Relaxed structures: R-3m CdCN2(11-20) on P21/c XeF4(10-2)

3 cells of CdCN2(11-20) on 2 of XeF4(10-2), with [1-102] along [211]; the film is strained by +4.8% and −1.2% in the plane and −1.9% along its normal. The learned potential PET-MAD placed the film on the substrate, for up to three pairs of terminations. DFT then relaxed up to 6 Å on each side of the interface, with the rest of the substrate held and the rest of the film rigid, and the same atoms of each slab alone.

The interface (33 C, 33 Cd, 96 F, 66 N and 24 Xe atoms), relaxed in r2SCAN+rVV10:
252
Lattice="5.6463 8.1828 0 -5.6463 8.1828 0 0 0 53.76" pbc="T T F"
F -0.072 7.158 7.274
F -2.858 11.301 7.295
F 2.789 11.301 7.295
F -0.072 15.34 7.274
F -0.774 4.936 8.803
F -2.095 9.059 8.768
F 3.552 9.059 8.768
F -0.774 13.119 8.803
Xe -0.021 6.726 9.183
Xe -2.869 10.829 9.194
Xe 2.778 10.829 9.194
Xe -0.021 14.909 9.183
F -4.92 8.521 9.55
F 0.726 8.521 9.55
F 2.031 4.431 9.602
F 2.031 12.614 9.602
F -0.103 2.8 10.699
F -2.747 6.917 10.703
F 2.9 6.917 10.703
F -0.103 10.982 10.699
F 0.058 6.29 11.117
F -2.898 10.361 11.122
F 2.749 10.361 11.122
F 0.058 14.473 11.117
F -2.026 4.68 12.219
F -0.792 8.758 12.231
F 4.854 8.758 12.231
F -2.027 12.863 12.219
Xe -0.001 2.336 12.633
Xe -2.84 6.428 12.632
Xe 2.807 6.428 12.632
Xe -0.001 10.518 12.633
F 0.804 4.1 13.022
F -3.649 8.186 13.037
F 1.997 8.186 13.037
F 0.804 12.283 13.022
F -0.113 6.541 14.124
F -2.71 10.632 14.124
F 2.936 10.632 14.124
F -0.113 14.724 14.124
F 0.113 1.843 14.549
F -2.936 5.934 14.549
F 2.71 5.934 14.549
F 0.113 10.025 14.549
F -0.892 4.238 15.529
F -1.931 8.329 15.529
F 3.715 8.329 15.529
F -0.892 12.421 15.529
Xe 0 5.931 15.999
Xe -2.823 10.022 15.999
Xe 2.823 10.022 15.999
Xe 0 14.114 15.999
F 1.931 3.532 16.469
F -4.755 7.624 16.469
F 0.892 7.624 16.469
F 1.931 11.715 16.469
F -0.113 1.836 17.448
F -2.71 5.928 17.448
F 2.936 5.928 17.448
F -0.113 10.019 17.448
F 0.113 5.321 17.873
F -2.936 9.412 17.873
F 2.71 9.412 17.873
F 0.113 13.504 17.873
F -1.931 3.625 18.852
F -0.892 7.716 18.852
F 4.755 7.716 18.852
F -1.931 11.808 18.852
Xe 0 1.226 19.322
Xe -2.823 5.318 19.322
Xe 2.823 5.318 19.322
Xe 0 9.409 19.322
F 0.892 2.919 19.792
F -3.715 7.011 19.792
F 1.931 7.011 19.792
F 0.892 11.102 19.792
F -0.113 5.315 20.772
F -2.71 9.406 20.772
F 2.936 9.406 20.772
F -0.113 13.498 20.772
F 0.113 0.616 21.197
F -2.936 4.708 21.197
F 2.71 4.708 21.197
F 0.113 8.799 21.197
F 3.687 7.149 22.223
F -1.998 7.165 22.241
F -0.807 3.066 22.33
F -0.807 11.283 22.287
Xe 0.088 4.789 22.645
Xe -2.792 8.902 22.669
Xe 2.879 8.884 22.669
Xe 0.011 13.025 22.698
F 0.946 6.507 23.002
F -3.614 10.63 23.119
F 2.092 10.621 23.1
F 0.831 14.764 23.109
F -0.135 8.823 23.963
F 0.432 4.309 24.515
F -2.79 4.89 24.602
F 3.056 5.249 24.564
F -2.811 8.403 24.569
F 2.77 8.413 24.57
F 0.065 12.494 24.559
F 0.013 0.775 25.213
F -0.711 14.887 25.661
F -0.748 6.851 25.883
Xe 0.044 8.662 25.907
F 0.795 10.432 25.862
F -2.068 11.12 25.936
Xe -2.057 3.696 26.078
Xe 2.741 4.627 26.373
Xe -4.998 7.75 26.64
F 1.918 6.375 26.943
F -4.122 9.632 26.991
F -1.129 2.55 27.422
F 0.704 13.991 27.409
F 0.351 8.639 27.863
F 2.22 4.034 28.204
F -3.68 7.666 28.306
F 1.914 10.812 28.364
Cd 1.595 12.693 29.183
Cd 1.678 7.295 29.331
N 3.845 7.413 29.335
Cd -3.926 9.827 29.284
N -1.819 4.772 29.495
C 4.508 8.442 29.489
N -1.745 10.147 29.507
C -1.173 11.234 29.533
C -1.128 5.781 29.552
N -0.442 6.788 29.647
N -0.619 12.321 29.552
N -0.438 1.238 29.674
Cd -1.192 3.054 30.818
Cd -1.171 14.034 30.932
N 1.174 3.35 30.99
C 1.653 4.482 31.047
Cd -1.116 8.551 30.971
N 1.184 14.255 30.989
N 2.134 5.61 31.09
C -3.958 7.192 31.093
N 1.226 8.822 31.064
N -3.451 8.302 31.194
C 1.708 9.955 31.159
N 2.192 11.067 31.263
Cd 1.691 7.264 32.727
N 4.103 7.471 32.73
Cd -3.977 10.003 32.708
Cd 1.693 12.748 32.714
N -0.714 1.605 32.813
N -1.538 4.778 32.792
C -1.122 5.929 32.815
N -0.697 7.09 32.821
C 4.52 8.631 32.778
N -1.571 10.229 32.783
C -1.151 11.384 32.801
N -0.729 12.541 32.803
Cd -1.131 3.208 34.465
N 1.321 3.401 34.464
C 1.693 4.572 34.465
N 2.067 5.742 34.467
C -3.954 7.3 34.465
N -3.579 8.469 34.467
Cd -1.131 8.663 34.465
N 1.321 8.857 34.464
C 1.693 10.027 34.465
N 2.067 11.197 34.467
Cd -1.131 14.118 34.465
N 1.321 14.312 34.464
N -0.756 1.65 36.2
N -1.502 4.765 36.197
C -1.13 5.936 36.198
N -0.756 7.106 36.2
Cd 1.692 7.299 36.198
N 4.144 7.493 36.197
C 4.516 8.663 36.198
Cd -3.954 10.027 36.198
N -1.502 10.22 36.197
C -1.13 11.391 36.198
N -0.756 12.561 36.2
Cd 1.692 12.754 36.198
Cd -1.131 3.208 37.932
N 1.321 3.401 37.93
C 1.693 4.572 37.931
N 2.067 5.742 37.934
C -3.954 7.3 37.931
N -3.579 8.469 37.934
Cd -1.131 8.663 37.932
N 1.321 8.857 37.93
C 1.693 10.027 37.931
N 2.067 11.197 37.934
Cd -1.131 14.118 37.932
N 1.321 14.312 37.93
N -0.756 1.65 39.667
N -1.502 4.765 39.664
C -1.13 5.936 39.665
N -0.756 7.106 39.667
Cd 1.692 7.299 39.665
N 4.144 7.493 39.664
C 4.516 8.663 39.665
Cd -3.954 10.027 39.665
N -1.502 10.22 39.664
C -1.13 11.391 39.665
N -0.756 12.561 39.667
Cd 1.692 12.754 39.665
Cd -1.131 3.208 41.398
N 1.321 3.401 41.397
C 1.693 4.572 41.398
N 2.067 5.742 41.4
C -3.954 7.3 41.398
N -3.579 8.469 41.4
Cd -1.131 8.663 41.398
N 1.321 8.857 41.397
C 1.693 10.027 41.398
N 2.067 11.197 41.4
Cd -1.131 14.118 41.398
N 1.321 14.312 41.397
N -0.683 1.631 43.13
N -1.571 4.79 43.122
C -1.128 5.938 43.118
N -0.683 7.087 43.13
Cd 1.695 7.302 43.077
N 4.076 7.517 43.122
C 4.519 8.666 43.118
Cd -3.951 10.029 43.077
N -1.571 10.245 43.122
C -1.128 11.394 43.118
N -0.683 12.542 43.13
Cd 1.695 12.757 43.077
N 1.165 3.48 44.774
C 1.7 4.581 44.791
N 2.235 5.683 44.787
C -3.947 7.309 44.791
N -3.412 8.41 44.787
N 1.165 8.935 44.774
C 1.699 10.037 44.791
N 2.234 11.138 44.787
N 1.165 14.391 44.774
Cd -1.123 3.218 44.986
Cd -1.123 8.673 44.986
Cd -1.124 14.128 44.986
Cd 1.704 7.314 46.341
Cd -3.943 10.041 46.341
Cd 1.704 12.769 46.341
N -1.791 4.923 46.544
N 3.855 7.65 46.544
N -1.791 10.378 46.544
N -0.447 1.529 46.552
C -1.119 5.954 46.553
N -0.447 6.984 46.552
C 4.527 8.681 46.553
C -1.119 11.409 46.553
N -0.447 12.439 46.552

The strained slab of R-3m CdCN2(11-20) alone (33 C, 33 Cd and 66 N atoms), relaxed in r2SCAN+rVV10:
132
Lattice="5.6463 8.1828 0 -5.6463 8.1828 0 0 0 30.72" pbc="T T F"
N -0.443 1.6 6.776
N -1.789 4.997 6.778
C -1.116 6.026 6.762
N -0.443 7.056 6.776
N 3.858 7.724 6.778
C 4.531 8.754 6.762
N -1.789 10.452 6.778
C -1.115 11.481 6.762
N -0.443 12.511 6.776
Cd 1.708 7.389 6.899
Cd -3.939 10.117 6.899
Cd 1.708 12.844 6.899
Cd -1.116 3.297 8.343
Cd -1.116 8.752 8.343
Cd -1.116 14.207 8.343
N 1.214 3.537 8.491
C 1.707 4.66 8.49
N 2.2 5.783 8.488
C -3.939 7.388 8.49
N -3.447 8.511 8.488
N 1.214 8.993 8.491
C 1.707 10.115 8.49
N 2.2 11.238 8.488
N 1.214 14.448 8.491
N -0.692 1.722 10.168
N -1.543 4.865 10.169
C -1.118 6.021 10.174
N -0.692 7.177 10.168
Cd 1.706 7.384 10.205
N 4.103 7.593 10.169
C 4.529 8.748 10.174
Cd -3.941 10.112 10.205
N -1.543 10.32 10.169
C -1.118 11.476 10.174
N -0.692 12.632 10.168
Cd 1.705 12.84 10.205
Cd -1.12 3.292 11.893
N 1.332 3.486 11.892
C 1.704 4.656 11.893
N 2.078 5.826 11.895
C -3.943 7.384 11.893
N -3.568 8.553 11.895
Cd -1.12 8.747 11.893
N 1.332 8.941 11.892
C 1.704 10.111 11.893
N 2.078 11.281 11.895
Cd -1.12 14.202 11.893
N 1.332 14.396 11.892
N -0.745 1.734 13.629
N -1.491 4.849 13.626
C -1.119 6.02 13.627
N -0.745 7.19 13.629
Cd 1.703 7.383 13.627
N 4.155 7.577 13.626
C 4.527 8.747 13.627
Cd -3.943 10.111 13.627
N -1.491 10.305 13.626
C -1.119 11.475 13.627
N -0.745 12.645 13.629
Cd 1.703 12.838 13.627
Cd -1.12 3.292 15.36
N 1.332 3.486 15.359
C 1.704 4.656 15.36
N 2.078 5.826 15.362
C -3.943 7.384 15.36
N -3.568 8.553 15.362
Cd -1.12 8.747 15.36
N 1.332 8.941 15.359
C 1.704 10.111 15.36
N 2.078 11.281 15.362
Cd -1.12 14.202 15.36
N 1.332 14.396 15.359
N -0.745 1.734 17.096
N -1.491 4.849 17.092
C -1.119 6.02 17.093
N -0.745 7.19 17.096
Cd 1.703 7.383 17.093
N 4.155 7.577 17.092
C 4.527 8.747 17.093
Cd -3.943 10.111 17.093
N -1.491 10.305 17.092
C -1.119 11.475 17.093
N -0.745 12.645 17.096
Cd 1.703 12.838 17.093
Cd -1.12 3.292 18.827
N 1.332 3.486 18.826
C 1.704 4.656 18.827
N 2.078 5.826 18.829
C -3.943 7.384 18.827
N -3.568 8.553 18.829
Cd -1.12 8.747 18.827
N 1.332 8.941 18.826
C 1.704 10.111 18.827
N 2.078 11.281 18.829
Cd -1.12 14.202 18.827
N 1.332 14.396 18.826
C -1.117 6.022 20.547
Cd 1.706 7.386 20.505
C 4.53 8.75 20.547
Cd -3.94 10.113 20.505
C -1.117 11.478 20.547
Cd 1.706 12.841 20.505
N -0.672 1.716 20.559
N -1.56 4.874 20.55
N -0.672 7.171 20.559
N 4.087 7.601 20.55
N -1.56 10.329 20.55
N -0.672 12.626 20.559
N 1.176 3.564 22.202
C 1.71 4.665 22.219
N 2.245 5.767 22.216
C -3.936 7.393 22.219
N -3.401 8.494 22.216
N 1.176 9.02 22.202
C 1.71 10.121 22.219
N 2.245 11.222 22.216
N 1.176 14.475 22.202
Cd -1.113 3.302 22.415
Cd -1.113 8.757 22.415
Cd -1.113 14.212 22.415
Cd 1.715 7.398 23.769
Cd -3.932 10.125 23.769
Cd 1.715 12.853 23.769
N -0.436 1.613 23.98
N -1.78 5.007 23.973
C -1.108 6.038 23.982
N -0.436 7.068 23.98
N 3.866 7.734 23.973
C 4.538 8.765 23.982
N -1.78 10.462 23.973
C -1.108 11.493 23.982
N -0.436 12.523 23.98
